Relaxed point defects in InGaO2 (R-3m)

Each is one defect in a periodic cell, named by the atoms that it adds and removes. Nearby atoms may have rearranged, and its site needn't be the most stable one. Unless it was free, the lattice is the bulk crystal's, which may come from another functional.

One interstitial Li atom (Ga16In16LiO32), relaxed in r2SCAN with the lattice free:
65
Lattice="-5.9914 -3.4591 -6.609 0 -6.9183 6.609 -5.9914 3.4591 6.609" pbc="T T T"
Li -5.99 -5.191 -4.938
O -5.99 -3.501 -4.282
Ga -5.99 -1.74 -3.311
Ga -5.99 -6.966 -3.196
Ga -7.527 -4.303 -3.196
Ga -4.452 -4.303 -3.196
O -7.495 -2.577 -2.278
O -4.484 -2.577 -2.278
O -5.99 -5.191 -2.233
In -7.501 -7.773 0.017
In -4.478 -7.773 0.017
In -8.982 -5.209 0.017
In -5.99 -5.191 0.037
In -2.997 -5.209 0.017
In -7.47 -2.59 0.017
In -4.509 -2.59 0.017
In -8.993 -0.006 0.006
In -2.987 -0.006 0.006
O -5.99 -0.009 2.249
O -7.478 -7.791 2.283
O -4.501 -7.791 2.283
O -8.986 -5.18 2.283
O -5.99 -5.191 2.297
O -2.994 -5.18 2.283
O -10.517 -2.577 2.327
O -7.497 -2.602 2.283
O -4.482 -2.602 2.283
O -1.462 -2.577 2.327
O -8.994 -0.007 2.29
O -2.985 -0.007 2.29
Ga -7.488 -6.056 3.308
Ga -4.492 -6.056 3.308
Ga -8.992 -3.457 3.298
Ga -5.99 -3.461 3.308
Ga -2.987 -3.457 3.298
Ga -7.48 -0.876 3.267
Ga -4.499 -0.876 3.267
O -8.993 -6.925 4.295
O -5.99 -6.925 4.309
O -2.986 -6.925 4.295
O -10.471 -4.342 4.331
O -7.491 -4.324 4.309
O -4.488 -4.324 4.309
O -1.509 -4.342 4.331
O -8.965 -1.735 4.331
O -5.99 -1.722 4.296
O -3.015 -1.735 4.331
O -7.478 0.868 4.255
O -4.501 0.868 4.255
In -7.559 0.821 6.424
In -4.42 0.821 6.424
In -5.99 -6.915 6.576
In -7.483 -4.329 6.576
In -4.497 -4.329 6.576
In -5.99 -1.724 6.615
O -7.493 -4.323 8.858
O -4.486 -4.323 8.858
O -5.99 -1.721 8.899
Ga -5.99 -5.191 9.826
Ga -8.989 -5.18 9.876
Ga -2.99 -5.18 9.876
Ga -7.499 -2.598 9.876
Ga -4.481 -2.598 9.876
O -5.99 -3.472 10.864
In -5.99 -3.378 13.033
